Relaxed point defects in Sr4Tl2O7 (Cmcm)

Each is one defect in a periodic cell, named by the atoms that it adds and removes. Nearby atoms may have rearranged, and its site needn't be the most stable one. Unless it was free, the lattice is the bulk crystal's, which may come from another functional.

One interstitial O atom (O71Sr40Tl20, charge -2), loosely relaxed in r2SCAN:
131
Lattice="-8.579 -5.845 0 8.579 -5.845 0 0 0 20.9184" pbc="T T T"
Sr -1.756 -5.747 0.013
Sr 5.189 -5.746 0.011
O 1.717 -9.576 0.316
O -1.669 -9.926 0.516
O -3.478 -4.082 0.519
O 0.028 -4.087 0.609
O 3.403 -4.089 0.612
O -6.867 -6.28 1.436
Sr -3.396 -8.592 1.637
Sr -1.75 -2.744 1.635
Sr 0.015 -8.634 1.663
Sr 3.416 -8.632 1.663
Sr 1.715 -2.765 1.818
O -1.634 -6.853 2.376
O 5.064 -6.852 2.377
O 1.714 -6.824 2.355
O -4.856 -7.283 3.078
O -0.294 -1.438 3.084
Tl -0.007 -5.624 3.394
Tl 3.436 -5.624 3.392
Tl -6.866 -5.761 3.458
Tl -3.428 -5.721 3.578
Tl 6.856 -5.722 3.583
O -0.006 -9.959 3.703
O -1.814 -4.187 3.732
O 5.241 -4.187 3.733
O -5.145 -4.113 3.701
O 1.714 -4.168 3.812
Sr 1.714 -8.691 5.218
O 0.029 -6.865 5.233
O 3.405 -6.865 5.232
Sr -1.696 -8.638 5.268
Sr -3.455 -2.795 5.267
Sr -0.039 -2.637 5.282
Sr 3.468 -2.636 5.28
O -6.863 -6.728 5.413
O -3.295 -6.807 5.518
O 6.725 -6.809 5.523
O -0.022 -9.945 6.751
O -5.126 -4.1 6.751
O -1.664 -4.107 6.773
O 1.716 -4.135 6.786
O 5.097 -4.105 6.773
Tl 0.003 -5.642 7.077
Tl 3.429 -5.64 7.075
Tl -6.864 -5.562 7.298
Tl -3.409 -5.565 7.318
Tl 6.84 -5.564 7.32
O -5.155 -6.91 8.141
O -1.662 -6.887 8.14
O 1.715 -6.893 8.051
O 5.09 -6.885 8.14
O 0.006 -1.065 8.142
Sr -3.449 -8.634 8.84
Sr 0.005 -8.63 8.812
Sr 3.425 -8.63 8.811
Sr -1.701 -2.789 8.84
Sr 1.715 -2.82 8.857
O 1.715 -10.198 9.64
O -1.726 -10.182 9.662
O -3.424 -4.336 9.663
O 0.002 -4.23 9.862
O 3.428 -4.23 9.863
Sr -5.144 -5.917 10.497
Sr -1.679 -5.906 10.494
Sr 1.715 -5.903 10.464
Sr 5.11 -5.907 10.495
Sr -0.004 -0.073 10.498
O 0.009 -7.601 11.071
O 3.422 -7.6 11.072
O -3.415 -7.545 11.157
O -1.731 -1.701 11.156
O 1.716 -1.677 11.196
Sr -1.706 -8.999 12.093
Sr 1.716 -8.99 12.083
Sr -3.44 -3.154 12.092
Sr 0.005 -3.159 12.124
Sr 3.427 -3.158 12.124
O 0.012 -10.725 12.831
O -5.159 -4.88 12.831
O -1.713 -4.887 12.853
O 1.717 -4.915 12.881
O 5.145 -4.888 12.853
Tl -6.864 -6.163 13.8
Tl -3.426 -6.157 13.773
Tl 6.856 -6.156 13.774
Tl 0.008 -6.133 13.902
Tl 3.422 -6.133 13.902
O -1.685 -7.653 14.126
O 1.714 -7.676 14.121
O 5.115 -7.653 14.126
O -5.138 -7.642 14.163
O -0.012 -1.796 14.162
O -3.423 -4.893 15.561
O 6.853 -4.892 15.561
Sr -3.427 -8.978 15.701
Sr -0.002 -9.009 15.731
Sr 3.434 -9.009 15.731
O -6.865 -4.967 15.664
O -0.01 -4.906 15.704
O 3.439 -4.908 15.705
Sr -1.72 -3.132 15.702
Sr 1.717 -3.163 15.815
O 1.715 -7.494 17.014
O -5.033 -7.587 17.125
O -1.758 -7.549 17.11
O 5.189 -7.55 17.112
O -0.114 -1.741 17.125
Tl -3.43 -6.017 17.476
Tl 6.861 -6.016 17.476
Tl -6.862 -6.101 17.569
Tl -0.007 -6.072 17.659
Tl 3.439 -6.073 17.66
O -0.05 -10.47 18.295
O -5.096 -4.625 18.295
O -1.763 -4.705 18.41
O 5.196 -4.704 18.411
O 1.716 -4.636 18.415
Sr 1.716 -8.776 19.062
Sr -1.744 -8.798 19.229
Sr -3.403 -2.955 19.23
Sr -0.032 -3.003 19.247
Sr 3.464 -3.003 19.249
O 1.718 -1.273 19.523
O -0.024 -7.126 19.798
O 3.457 -7.127 19.799
O -3.472 -7.377 20.315
O -1.675 -1.532 20.314
Sr 0.065 -11.511 20.756
Sr -5.213 -5.667 20.76
Sr 1.716 -5.765 20.906

One interstitial O atom (O71Sr40Tl20, charge -1, atomic moments summing to 0.9 μB), relaxed in r2SCAN:
131
Lattice="-8.579 -5.845 0 8.579 -5.845 0 0 0 20.9184" pbc="T T T"
Sr -1.734 -5.795 0.023
Sr 1.716 -5.786 0.031
Sr 5.166 -5.796 0.024
O 1.715 -9.7 0.281
O -1.671 -9.982 0.551
O -3.477 -4.137 0.55
O 0.029 -4.117 0.656
O 3.402 -4.118 0.659
O -6.859 -5.618 1.53
Sr -3.394 -8.609 1.646
Sr -1.754 -2.764 1.645
Sr 0.004 -8.688 1.703
Sr 3.427 -8.69 1.704
Sr 1.716 -2.567 1.653
O -1.635 -6.872 2.379
O 1.716 -6.895 2.353
O 5.066 -6.873 2.379
O -4.961 -7.184 2.912
O -0.185 -1.337 2.91
Tl 0.008 -5.595 3.327
Tl 3.426 -5.594 3.325
Tl -3.432 -5.686 3.526
Tl 6.866 -5.685 3.524
Tl -6.863 -5.669 3.637
O 1.716 -4.1 3.641
O -1.799 -4.16 3.724
O 5.233 -4.16 3.724
O -0.03 -9.91 3.781
O -5.114 -4.066 3.783
O 0.013 -6.791 5.206
O 3.421 -6.79 5.204
Sr -0.031 -2.66 5.181
Sr 3.461 -2.66 5.182
Sr -1.694 -8.592 5.283
Sr 1.716 -8.569 5.265
Sr -3.454 -2.745 5.283
O -3.354 -6.795 5.438
O 6.789 -6.794 5.436
O -6.863 -6.758 5.46
O 1.716 -4.095 6.714
O -0.011 -9.922 6.768
O -5.137 -4.078 6.769
O -1.683 -4.08 6.761
O 5.115 -4.081 6.761
Tl -0.004 -5.595 7.065
Tl 3.434 -5.597 7.064
Tl -3.425 -5.558 7.265
Tl 6.856 -5.558 7.264
Tl -6.864 -5.524 7.337
O 1.714 -6.868 8.013
O -5.144 -6.868 8.149
O -1.681 -6.868 8.093
O 5.11 -6.869 8.092
O -0.006 -1.022 8.149
Sr -3.448 -8.615 8.832
Sr -0.004 -8.6 8.819
Sr 3.433 -8.599 8.819
Sr -1.702 -2.77 8.832
Sr 1.714 -2.794 8.82
O 1.714 -10.162 9.647
O -1.727 -10.135 9.695
O -3.423 -4.289 9.695
O 0.004 -4.215 9.83
O 3.425 -4.214 9.83
Sr -5.145 -5.891 10.499
Sr -1.687 -5.882 10.474
Sr 1.715 -5.879 10.458
Sr 5.117 -5.881 10.473
Sr -0.004 -0.045 10.5
O 0.008 -7.567 11.076
O 3.424 -7.566 11.076
O -3.418 -7.506 11.186
O -1.73 -1.661 11.185
O 1.715 -1.664 11.168
Sr -1.707 -8.986 12.083
Sr 1.716 -8.975 12.07
Sr -3.441 -3.142 12.082
Sr 0.01 -3.142 12.107
Sr 3.42 -3.141 12.107
O 0.014 -10.71 12.861
O -5.162 -4.867 12.86
O -1.707 -4.878 12.858
O 1.716 -4.894 12.893
O 5.138 -4.877 12.858
Tl -3.425 -6.172 13.744
Tl 6.853 -6.171 13.745
Tl -6.865 -6.157 13.83
Tl 0.004 -6.133 13.885
Tl 3.425 -6.134 13.885
O -1.687 -7.658 14.135
O 1.714 -7.672 14.118
O 5.116 -7.659 14.135
O -5.143 -7.655 14.177
O -0.009 -1.809 14.176
O -3.422 -4.929 15.576
O 6.849 -4.929 15.577
Sr -3.432 -9.007 15.69
Sr -0.001 -9.039 15.678
Sr 3.432 -9.038 15.678
O -6.864 -4.984 15.702
O -0.015 -4.94 15.725
O 3.44 -4.941 15.725
Sr -1.717 -3.161 15.689
Sr 1.714 -3.196 15.776
O 1.714 -7.554 17.019
O -1.759 -7.603 17.128
O 5.187 -7.602 17.128
O -5.091 -7.61 17.175
O -0.059 -1.765 17.174
Tl -3.425 -6.063 17.467
Tl 6.854 -6.062 17.468
Tl -6.864 -6.162 17.626
Tl -0.008 -6.124 17.66
Tl 3.438 -6.124 17.661
O -0.023 -10.577 18.366
O -1.77 -4.78 18.444
O 5.202 -4.779 18.444
O -5.124 -4.729 18.363
O 1.716 -4.728 18.449
Sr 1.715 -8.806 19.04
Sr -1.737 -8.855 19.244
Sr -3.41 -3.009 19.243
Sr -0.034 -3.081 19.264
Sr 3.466 -3.082 19.264
O 1.717 -1.468 19.844
O -0.003 -7.223 19.868
O 3.436 -7.222 19.865
O -3.446 -7.445 20.314
O -1.701 -1.599 20.314
Sr 0.002 -11.597 20.742
Sr -5.147 -5.752 20.737

One interstitial Sr atom (O70Sr41Tl20, charge +2), loosely relaxed in r2SCAN:
131
Lattice="-8.579 -5.845 0 8.579 -5.845 0 0 0 20.9184" pbc="T T T"
O -1.719 -9.947 0.643
O -3.424 -4.115 0.644
O -0.011 -4.09 0.621
O 1.708 -9.996 0.721
O 3.426 -4.105 0.663
Sr 3.415 -8.346 1.537
Sr -3.446 -8.512 1.647
Sr -0.081 -8.413 1.584
Sr -1.633 -2.545 1.556
Sr 1.721 -2.675 1.658
O -1.729 -6.665 2.264
O 5.158 -6.737 2.347
O 0.001 -0.829 2.261
O 1.689 -6.736 2.354
O -5.125 -6.582 2.402
Tl -3.295 -5.125 2.598
Tl -6.984 -5.189 2.717
Tl 3.423 -5.553 3.347
Tl -0.004 -5.505 3.394
Tl 6.847 -5.502 3.363
O -5.121 -3.855 3.55
O -1.723 -3.944 3.63
O 0.004 -9.804 3.651
O 1.696 -4.029 3.744
O 5.137 -4.014 3.738
Sr -4.988 -5.811 4.961
O -0.062 -6.765 5.187
O 3.417 -6.698 5.231
O 6.905 -6.727 5.18
Sr -1.714 -8.607 5.347
Sr 1.693 -8.47 5.303
Sr 0.012 -2.675 5.35
Sr -3.407 -2.593 5.308
Sr 3.413 -3.104 5.48
O -6.819 -6.966 5.606
O -3.441 -7.161 5.95
O -5.139 -4.109 6.644
O -0.024 -9.96 6.784
O 5.149 -4.287 6.831
O 1.674 -4.214 6.845
O -1.707 -4.12 6.759
Tl -0.011 -5.649 7.138
Tl 6.861 -5.668 7.169
Tl 3.425 -5.723 7.297
Tl -6.954 -5.594 7.435
Tl -3.325 -5.589 7.559
O 5.156 -7.059 8
O 1.714 -7.03 7.991
O -0.109 -1.096 8.133
O -1.549 -6.877 8.246
O -5.211 -6.852 8.278
Sr 3.424 -8.738 8.787
Sr -3.42 -8.637 8.808
Sr -0.01 -8.685 8.899
Sr -1.69 -2.855 8.884
Sr 1.693 -2.813 8.885
O 1.697 -10.263 9.649
O -3.418 -4.437 9.63
O 3.433 -4.349 9.677
O -1.737 -10.144 9.807
O 0.015 -4.285 9.875
Sr 1.721 -5.955 10.447
Sr 5.139 -5.955 10.44
Sr -0.045 -0.103 10.534
Sr -5.157 -5.955 10.592
Sr -1.672 -5.947 10.592
O 3.43 -7.665 11.025
O -3.431 -7.593 11.146
O 0.024 -7.579 11.233
O -1.739 -1.751 11.171
O 1.705 -1.718 11.23
Sr -1.735 -9.044 12.117
Sr 1.73 -9.022 12.122
Sr -3.444 -3.163 12.115
Sr 0.001 -3.19 12.144
Sr 3.439 -3.204 12.095
O 1.737 -4.951 12.848
O 5.132 -4.954 12.849
O 0.003 -10.756 12.872
O -5.14 -4.895 12.912
O -1.738 -4.897 12.913
Tl -6.87 -6.202 13.768
Tl -3.434 -6.184 13.82
Tl 0.009 -6.21 13.757
Tl 6.853 -6.189 13.785
Tl 3.429 -6.16 13.855
O -5.144 -7.696 14.177
O -1.721 -7.677 14.188
O 1.734 -7.687 14.172
O 5.128 -7.684 14.165
O -0.015 -1.819 14.201
O -6.867 -4.932 15.605
O -3.441 -4.927 15.645
O 0.015 -4.929 15.593
O 6.847 -4.928 15.62
Sr -3.436 -9.017 15.713
Sr -0.006 -9.028 15.679
Sr 3.426 -9.017 15.669
O 3.427 -4.924 15.683
Sr -1.714 -3.185 15.676
Sr 1.719 -3.166 15.703
O 5.143 -7.562 17.15
O -5.153 -7.56 17.21
O -1.717 -7.556 17.192
O 1.706 -7.572 17.159
O 0.002 -1.709 17.185
Tl -6.871 -6.055 17.467
Tl -3.432 -6.068 17.499
Tl 0.012 -6.059 17.46
Tl 6.85 -6.067 17.492
Tl 3.428 -6.082 17.565
O 0.004 -10.572 18.394
O 1.703 -4.766 18.444
O 5.153 -4.758 18.446
O -5.155 -4.734 18.423
O -1.714 -4.727 18.384
Sr 1.701 -8.838 19.211
Sr -3.422 -2.989 19.193
Sr 0.021 -3.011 19.248
Sr -1.734 -8.865 19.252
Sr 3.426 -3.037 19.274
O 0.021 -7.428 20.224
O 3.428 -7.382 20.152
O -1.737 -1.556 20.187
O -3.431 -7.4 20.258
O 1.711 -1.566 20.277
Sr -0.048 -11.59 20.727
Sr -5.161 -5.786 20.71
Sr -1.652 -5.756 20.699
Sr 1.706 -5.72 20.874
Sr 5.145 -5.719 20.867

One interstitial Sr atom (O70Sr41Tl20, charge +1, atomic moments summing to 0.8 μB), loosely relaxed in r2SCAN:
131
Lattice="-8.579 -5.845 0 8.579 -5.845 0 0 0 20.9184" pbc="T T T"
O 0 -4.044 0.517
O -1.73 -9.892 0.568
O 1.699 -9.948 0.621
O -3.389 -4.084 0.626
O 3.437 -4.054 0.629
Sr -0.052 -8.401 1.526
Sr -1.625 -2.519 1.48
Sr -3.439 -8.467 1.643
Sr 3.432 -8.383 1.552
Sr 1.701 -2.661 1.649
O -1.6 -6.666 2.179
O -0.048 -0.779 2.205
O 1.727 -6.679 2.297
O 5.165 -6.752 2.366
O -5.297 -6.631 2.354
Tl -7.056 -5.136 2.656
Tl -3.122 -5.12 2.682
Tl 0.088 -5.5 3.385
Tl 3.446 -5.544 3.353
Tl 6.834 -5.501 3.392
O -0.153 -9.771 3.611
O 3.01 -9.613 3.602
O -1.414 -3.809 3.586
O 1.801 -4.011 3.747
O 5.129 -3.996 3.731
Sr -5.092 -5.808 4.855
O -0.068 -6.745 5.183
O 3.432 -6.735 5.226
O 6.888 -6.746 5.211
Sr -1.729 -8.578 5.342
Sr -3.4 -2.621 5.28
Sr 1.646 -8.493 5.355
Sr 0.012 -2.688 5.377
Sr 3.423 -3.076 5.508
O -6.803 -7.024 5.758
O -3.473 -7.106 5.879
O -5.106 -4.146 6.645
O -1.714 -4.114 6.75
O -0.027 -9.98 6.785
O 1.687 -4.261 6.871
O 5.147 -4.287 6.862
Tl -0.027 -5.661 7.141
Tl 6.873 -5.672 7.177
Tl 3.428 -5.764 7.258
Tl -6.929 -5.629 7.49
Tl -3.359 -5.615 7.516
O 1.726 -7.061 8.017
O 5.141 -7.058 8.042
O -1.554 -6.914 8.213
O -0.136 -1.106 8.184
O -5.179 -6.908 8.349
Sr 3.434 -8.764 8.802
Sr -3.425 -8.656 8.858
Sr -0.016 -8.712 8.904
Sr -1.702 -2.879 8.894
Sr 1.698 -2.826 8.897
O 1.701 -10.313 9.617
O -3.42 -4.482 9.606
O 3.428 -4.33 9.772
O -1.732 -10.153 9.86
O 0.009 -4.301 9.893
Sr 1.723 -5.976 10.445
Sr 5.133 -5.972 10.447
Sr -5.147 -5.972 10.632
Sr -1.67 -5.971 10.588
Sr -0.052 -0.129 10.57
O 3.429 -7.696 11.038
O -3.423 -7.592 11.206
O 0.025 -7.614 11.205
O -1.744 -1.775 11.186
O 1.702 -1.723 11.266
Sr -1.729 -9.06 12.144
Sr 1.723 -9.031 12.144
Sr 3.435 -3.232 12.113
Sr -3.441 -3.174 12.152
Sr 0.001 -3.216 12.158
O 0.009 -10.765 12.9
O 1.726 -4.98 12.86
O 5.137 -4.978 12.865
O -5.144 -4.889 12.937
O -1.738 -4.921 12.912
Tl -6.872 -6.211 13.798
Tl -3.431 -6.199 13.83
Tl 0.007 -6.214 13.806
Tl 6.851 -6.2 13.819
Tl 3.426 -6.177 13.864
O -5.143 -7.701 14.18
O -1.703 -7.69 14.202
O 1.732 -7.708 14.181
O 5.119 -7.702 14.184
O -0.029 -1.838 14.202
O -6.861 -4.959 15.632
O -3.435 -4.943 15.647
O 0.021 -4.934 15.619
O 6.834 -4.941 15.642
Sr -0.001 -9.061 15.717
Sr -3.434 -9.014 15.731
Sr 3.427 -9.042 15.683
O 3.429 -4.917 15.666
Sr -1.717 -3.198 15.711
Sr 1.719 -3.165 15.723
O 1.722 -7.571 17.146
O 5.126 -7.57 17.148
O -5.143 -7.565 17.185
O -1.717 -7.547 17.167
O -0.004 -1.696 17.152
Tl -6.86 -6.07 17.519
Tl -3.432 -6.067 17.525
Tl 0.015 -6.077 17.5
Tl 6.846 -6.081 17.532
Tl 3.433 -6.075 17.551
O -1.711 -4.7 18.349
O 0.005 -10.539 18.355
O -5.143 -4.737 18.424
O 1.723 -4.741 18.402
O 5.146 -4.747 18.428
Sr -1.735 -8.846 19.224
Sr 1.725 -8.834 19.207
Sr -3.432 -2.987 19.206
Sr 0.029 -2.998 19.201
Sr 3.435 -3.008 19.267
O 0.031 -7.372 20.122
O -1.734 -1.491 20.086
O -3.424 -7.354 20.198
O 3.435 -7.366 20.17
O 1.711 -1.499 20.169
Sr -0.048 -11.553 20.684
Sr -1.647 -5.725 20.681
Sr -5.142 -5.762 20.772
Sr 1.722 -5.695 20.846
Sr 5.139 -5.694 20.88

One interstitial Tl atom (O70Sr40Tl21, charge +3), loosely relaxed in r2SCAN:
131
Lattice="-8.579 -5.845 0 8.579 -5.845 0 0 0 20.9184" pbc="T T T"
O -1.725 -10.038 0.687
O 0 -4.185 0.667
O 3.427 -4.202 0.72
O 1.703 -10.12 0.832
O -3.424 -4.264 0.812
Sr -3.44 -8.57 1.639
Sr -0.057 -8.501 1.595
Sr 3.425 -8.484 1.627
Sr -1.665 -2.651 1.584
Sr 1.714 -2.73 1.636
O -1.678 -6.785 2.327
O -0.048 -0.947 2.323
O 1.703 -6.817 2.427
O 5.149 -6.817 2.421
O -5.145 -6.634 2.474
Tl -7.048 -5.346 2.832
Tl -3.25 -5.321 2.8
Tl 3.429 -5.55 3.318
Tl 0.037 -5.52 3.372
Tl 6.819 -5.515 3.354
O -0.013 -9.844 3.679
O -1.693 -3.994 3.671
O 1.719 -4.02 3.734
O 5.14 -4.018 3.735
O -5.121 -3.876 3.72
Tl -5.121 -5.585 5.08
O -0.052 -6.706 5.224
O 3.43 -6.657 5.245
O 6.916 -6.695 5.213
Sr -1.728 -8.502 5.28
Sr 1.68 -8.401 5.268
O -6.869 -6.728 5.34
Sr 3.43 -2.932 5.314
Sr 0.018 -2.639 5.274
Sr -3.393 -2.549 5.272
O -3.424 -6.774 5.413
O -5.149 -4.032 6.67
O -0.025 -9.907 6.763
O -1.692 -4.064 6.759
O 1.709 -4.081 6.755
O 5.151 -4.089 6.756
Tl 0.027 -5.562 7.141
Tl 6.835 -5.566 7.139
Tl 3.43 -5.591 7.235
Tl -7.006 -5.493 7.507
Tl -3.285 -5.498 7.523
O 1.705 -6.929 7.989
O 5.158 -6.933 7.987
O -1.647 -6.894 8.106
O -5.157 -6.796 8.071
O -0.064 -1.052 8.087
Sr -3.432 -8.632 8.838
Sr 3.43 -8.627 8.782
Sr 1.712 -2.788 8.842
Sr -0.033 -8.612 8.86
Sr -1.682 -2.769 8.855
O 1.703 -10.23 9.58
O -3.421 -4.386 9.58
O 3.431 -4.334 9.651
O -1.728 -10.135 9.756
O 0.009 -4.291 9.758
Sr -5.149 -5.92 10.543
Sr 1.723 -5.919 10.458
Sr 5.141 -5.919 10.457
Sr -0.043 -0.068 10.547
Sr -1.675 -5.915 10.554
O 3.432 -7.634 11.027
O -3.436 -7.56 11.117
O 0.016 -7.576 11.145
O -1.731 -1.733 11.137
O 1.717 -1.714 11.121
Sr -1.728 -9.004 12.105
Sr 1.722 -8.983 12.115
Sr 0.011 -3.159 12.105
Sr 3.431 -3.162 12.094
Sr -3.436 -3.136 12.115
O 0.007 -10.727 12.88
O -5.146 -4.885 12.869
O -1.723 -4.88 12.884
O 1.726 -4.916 12.854
O 5.138 -4.917 12.852
Tl -6.865 -6.159 13.812
Tl -3.432 -6.158 13.818
Tl 0.005 -6.164 13.812
Tl 6.857 -6.163 13.812
Tl 3.431 -6.141 13.845
O -5.148 -7.663 14.165
O -1.716 -7.653 14.173
O 1.727 -7.661 14.167
O 5.133 -7.661 14.166
O -0.004 -1.808 14.17
Sr -3.433 -9.013 15.7
Sr -0.006 -9.032 15.688
Sr 3.43 -9.012 15.681
O -6.861 -4.935 15.655
O -3.44 -4.933 15.658
O 0.011 -4.935 15.655
O 3.428 -4.919 15.674
O 6.848 -4.939 15.657
Sr -1.713 -3.185 15.687
Sr 1.716 -3.164 15.697
O -5.151 -7.602 17.212
O -1.719 -7.6 17.202
O 1.721 -7.612 17.186
O 5.133 -7.61 17.184
O -0.002 -1.753 17.195
Tl -6.869 -6.099 17.514
Tl -3.433 -6.1 17.514
Tl 0.007 -6.108 17.515
Tl 3.429 -6.099 17.532
Tl 6.851 -6.109 17.522
O 0.002 -10.641 18.442
O -1.721 -4.796 18.437
O -5.15 -4.802 18.468
O 1.717 -4.839 18.481
O 5.142 -4.836 18.481
Sr 1.711 -8.901 19.24
Sr -3.433 -3.057 19.238
Sr -1.739 -8.927 19.269
Sr 0.02 -3.079 19.264
Sr 3.429 -3.088 19.285
O 0.015 -7.499 20.232
O -1.736 -1.645 20.219
O -3.437 -7.475 20.286
O 3.428 -7.523 20.284
O 1.718 -1.628 20.284
Sr -5.151 -5.835 20.775
Sr -1.665 -5.827 20.765
Sr 8.526 -5.825 20.772
Sr 1.718 -5.816 20.901
Sr 5.136 -5.816 20.899

One interstitial Tl atom (O70Sr40Tl21, charge +1), loosely relaxed in r2SCAN:
131
Lattice="-8.579 -5.845 0 8.579 -5.845 0 0 0 20.9184" pbc="T T T"
Sr -5.181 -5.628 0.015
O -1.694 -9.792 0.471
O 1.704 -9.776 0.606
O -3.484 -3.945 0.572
O -0.042 -4.072 0.704
O 3.479 -4.073 0.791
Sr -3.35 -8.327 1.5
Sr -1.771 -2.523 1.589
Sr 3.391 -8.378 1.694
Sr 1.706 -2.552 1.665
Sr -0.058 -8.535 1.783
O -1.814 -6.592 2.199
O 5.291 -6.607 2.199
O 1.463 -6.669 2.271
O 0.034 -0.78 2.344
O -5.133 -6.715 2.431
Tl -0.256 -5.203 2.765
Tl 3.903 -5.059 2.956
Tl -6.817 -5.532 3.462
Tl -3.496 -5.469 3.457
Tl 7.027 -5.472 3.475
O -2.85 -9.534 3.576
O -1.973 -3.891 3.634
O -5.19 -3.925 3.738
O 1.114 -3.776 3.702
O 0.175 -9.835 3.812
Tl 1.947 -5.628 4.739
O 6.796 -6.735 5.236
O -6.845 -6.741 5.306
O -3.376 -6.687 5.283
Sr -1.614 -8.392 5.398
O 0.186 -6.712 5.367
Sr -3.444 -2.712 5.356
Sr -0.075 -2.615 5.445
Sr 3.524 -2.561 5.397
Sr 1.729 -8.8 5.474
O 3.366 -6.968 5.737
O 1.818 -4.201 6.619
O 5.171 -4.125 6.739
O -0.02 -10.023 6.818
O -5.129 -4.224 6.797
O -1.683 -4.154 6.78
Tl 6.868 -5.616 7.179
Tl -6.845 -5.683 7.314
Tl -3.409 -5.618 7.283
Tl -0.02 -5.631 7.415
Tl 3.535 -5.616 7.523
O -5.118 -7.082 8.016
O -1.728 -7.039 8.045
O 0.015 -1.21 8.002
O 5.269 -6.975 8.15
O 1.675 -6.958 8.23
Sr 3.445 -8.707 8.838
Sr 1.737 -2.927 8.786
Sr -3.378 -8.741 8.863
Sr 0.007 -8.736 8.906
Sr -1.707 -2.886 8.875
O 1.739 -10.329 9.618
O -3.421 -4.478 9.635
O 0.023 -4.502 9.591
O 3.458 -4.517 9.59
O -1.699 -10.257 9.804
Sr -5.135 -6.047 10.47
Sr -1.711 -6.037 10.533
Sr 0.015 -0.2 10.47
Sr 1.729 -6.044 10.592
Sr 5.196 -6.038 10.58
O 1.735 -1.912 11.025
O -3.422 -7.696 11.124
O 3.452 -7.717 11.105
O -1.691 -1.87 11.137
O 0.016 -7.686 11.16
Sr -1.696 -9.105 12.145
Sr 1.735 -9.108 12.14
Sr -3.422 -3.254 12.151
Sr 0.025 -3.223 12.161
Sr 3.446 -3.216 12.159
O 0.025 -10.878 12.832
O -5.129 -5.027 12.817
O -1.687 -4.98 12.849
O 1.733 -4.953 12.899
O 5.143 -4.973 12.895
Tl -6.849 -6.212 13.882
Tl -3.418 -6.217 13.866
Tl 0.01 -6.198 13.893
Tl 3.445 -6.189 13.919
Tl 6.883 -6.221 13.892
O -5.153 -7.727 14.194
O -1.709 -7.711 14.17
O 1.735 -7.715 14.154
O 5.164 -7.719 14.173
O 0.018 -1.89 14.205
O -6.854 -4.901 15.629
O -3.459 -4.937 15.644
O 0.007 -4.984 15.718
O 3.436 -4.961 15.716
O 6.898 -4.939 15.668
Sr -3.43 -9.054 15.78
Sr 0.009 -8.992 15.764
Sr 3.442 -8.991 15.763
Sr -1.706 -3.222 15.811
Sr 1.719 -3.216 15.795
O 1.743 -7.567 17.144
O -1.771 -7.522 17.118
O -5.183 -7.545 17.191
O 5.178 -7.529 17.156
O 0.039 -1.697 17.192
Tl -6.86 -6.029 17.541
Tl -3.447 -6.056 17.581
Tl 6.874 -6.07 17.602
Tl 0.008 -6.086 17.67
Tl 3.423 -6.074 17.664
O 0.02 -10.537 18.404
O -5.165 -4.705 18.431
O -1.743 -4.615 18.371
O 5.153 -4.648 18.391
O 1.733 -4.648 18.453
Sr -1.707 -8.791 19.187
Sr -3.455 -2.945 19.241
Sr 1.712 -8.797 19.257
Sr 0.019 -2.95 19.268
Sr 3.417 -2.94 19.271
O -0.014 -7.111 19.839
O 3.427 -7.193 20.024
O -3.46 -7.256 20.094
O -1.688 -1.431 20.09
O 1.721 -1.509 20.299
Sr -1.791 -5.626 20.729
Sr 5.214 -5.65 20.776
Sr 0.016 -11.487 20.88
Sr 1.715 -5.7 20.891
